Relaxed structures: Ce(001) on ThO2(110) (fluorite structure)

The metal film is strained to fit the substrate, and the learned potential PET-MAD placed it. DFT then relaxed the substrate's upper half and the film's two nearest planes, with the rest of the film rigid.

The interface (24 Ce, 30 O and 15 Th atoms), relaxed in r2SCAN+rVV10:
69
Lattice="3.9505 5.5869 0 -7.901 5.5869 0 0 0 28.7409" pbc="T T F"
O -5.926 4.272 5.5
O -1.975 4.272 5.5
O 1.975 4.272 5.5
O -5.926 6.902 5.5
O -1.975 6.902 5.5
O 1.975 6.902 5.5
Th 0.001 0.001 5.588
Th -3.95 5.588 5.588
Th 0.001 5.588 5.588
Th -1.975 2.794 7.338
Th 1.976 2.794 7.338
Th -1.975 8.381 7.338
O 0 1.381 7.403
O -3.95 4.206 7.403
O 0 4.206 7.403
O -3.95 6.968 7.403
O 0 6.968 7.403
O -3.95 9.793 7.403
Th 0 0 9.384
O -1.975 1.397 9.384
O -5.926 4.19 9.384
O -1.975 4.19 9.384
O 1.975 4.19 9.384
Th -3.95 5.587 9.384
Th 0 5.587 9.384
O -5.926 6.984 9.384
O -1.975 6.984 9.384
O -0.001 1.38 11.373
Th -1.97 2.788 11.362
O -3.953 4.193 11.368
O 0.013 4.198 11.359
O -3.947 6.963 11.364
O -0.001 6.977 11.355
Th -5.919 8.377 11.365
Th -1.984 8.379 11.363
O -3.957 9.785 11.363
O -1.957 4.187 13.314
Th -7.883 5.588 13.299
Th -3.968 5.559 13.28
Th 0.002 5.594 13.257
O -5.915 6.979 13.306
O -1.97 6.971 13.33
O 1.964 6.98 13.332
O -1.998 9.77 13.318
O 1.992 4.189 13.362
Ce -1.874 2.807 15.249
Ce 1.958 2.8 15.257
Ce -2.07 8.29 15.285
Ce -4.172 5.175 16.779
Ce 0.079 5.684 16.847
Ce -7.377 6.199 16.852
Ce -2.953 9.164 17.756
Ce -3.897 2.768 18.41
Ce 0.181 3.138 18.466
Ce -2.103 5.57 18.518
Ce 2.238 5.934 18.465
Ce -4.981 7.048 18.718
Ce 0.676 1.051 20.772
Ce -1.958 2.913 20.772
Ce 2.651 3.844 20.772
Ce -4.592 4.775 20.772
Ce 0.017 5.707 20.772
Ce -2.616 7.569 20.772
Ce 0.347 3.379 23.082
Ce -2.287 5.241 23.082
Ce 2.322 6.172 23.082
Ce -4.921 7.103 23.082
Ce -0.312 8.034 23.082
Ce -2.946 9.897 23.082

The strained film alone (24 Ce atoms), relaxed in r2SCAN+rVV10:
24
Lattice="3.9505 5.5869 0 -7.901 5.5869 0 0 0 28.7409" pbc="T T F"
Ce 0.202 0.375 16.216
Ce 2.15 3.133 16.209
Ce -1.477 2.92 16.508
Ce -4.748 5.222 16.492
Ce 0.439 5.707 16.518
Ce -2.802 8.002 16.502
Ce 0.2 3.068 18.543
Ce 2.165 5.871 18.523
Ce -5.153 6.86 18.52
Ce -3.19 9.652 18.528
Ce -2.027 5.596 18.565
Ce -0.04 8.401 18.56
Ce 0.676 1.051 20.772
Ce -1.958 2.913 20.772
Ce 2.651 3.844 20.772
Ce -4.592 4.775 20.772
Ce 0.017 5.707 20.772
Ce -2.616 7.569 20.772
Ce 0.347 3.379 23.082
Ce -2.287 5.241 23.082
Ce 2.322 6.172 23.082
Ce -4.921 7.103 23.082
Ce -0.312 8.034 23.082
Ce -2.946 9.897 23.082

The substrate's slab alone (30 O and 15 Th atoms), relaxed in r2SCAN+rVV10:
45
Lattice="3.9505 5.5869 0 -7.901 5.5869 0 0 0 28.7409" pbc="T T F"
O -5.926 4.272 5.5
O -1.975 4.272 5.5
O 1.975 4.272 5.5
O -5.926 6.902 5.5
O -1.975 6.902 5.5
O 1.975 6.902 5.5
Th 0.001 0.001 5.588
Th -3.95 5.588 5.588
Th 0.001 5.588 5.588
Th -1.975 2.794 7.338
Th 1.976 2.794 7.338
Th -1.975 8.381 7.338
O 0 1.381 7.403
O -3.95 4.206 7.403
O 0 4.206 7.403
O -3.95 6.968 7.403
O 0 6.968 7.403
O -3.95 9.793 7.403
Th 0 0 9.384
O -1.975 1.397 9.384
O -5.926 4.19 9.384
O -1.975 4.19 9.384
O 1.975 4.19 9.384
Th -3.95 5.587 9.384
Th 0 5.587 9.384
O -5.926 6.984 9.384
O -1.975 6.984 9.384
O 0 1.381 11.366
Th -1.974 2.794 11.431
Th 1.976 2.794 11.431
O -3.95 4.206 11.367
O 0 4.206 11.367
O -3.95 6.968 11.366
O 0.001 6.968 11.366
Th -1.975 8.381 11.431
O -3.95 9.793 11.367
Th 0.001 0.001 13.182
Th -3.949 5.588 13.182
Th 0.001 5.588 13.182
O -5.926 4.273 13.27
O -1.975 4.273 13.27
O 1.975 4.273 13.27
O -5.926 6.904 13.27
O -1.975 6.904 13.27
O 1.975 6.904 13.27

The strained film alone (24 Ce atoms), relaxed in r2SCAN+rVV10:
24
Lattice="3.9505 5.5869 0 -7.901 5.5869 0 0 0 28.7409" pbc="T T F"
Ce -1.346 2.975 15.672
Ce -3.979 4.837 15.672
Ce 0.629 5.768 15.672
Ce -6.613 6.699 15.672
Ce -2.004 7.63 15.672
Ce -4.638 9.493 15.672
Ce -0.773 0.998 17.887
Ce -3.407 2.86 17.887
Ce 1.202 3.791 17.887
Ce -6.04 4.722 17.887
Ce -1.431 5.653 17.887
Ce -4.065 7.516 17.887
Ce -1.199 3.181 20.126
Ce -3.833 5.043 20.126
Ce 0.776 5.974 20.126
Ce -6.467 6.905 20.126
Ce -1.858 7.836 20.126
Ce -4.491 9.699 20.126
Ce -0.87 0.853 22.436
Ce -3.504 2.715 22.436
Ce 1.105 3.646 22.436
Ce -6.137 4.577 22.436
Ce -1.528 5.508 22.436
Ce -4.162 7.371 22.436
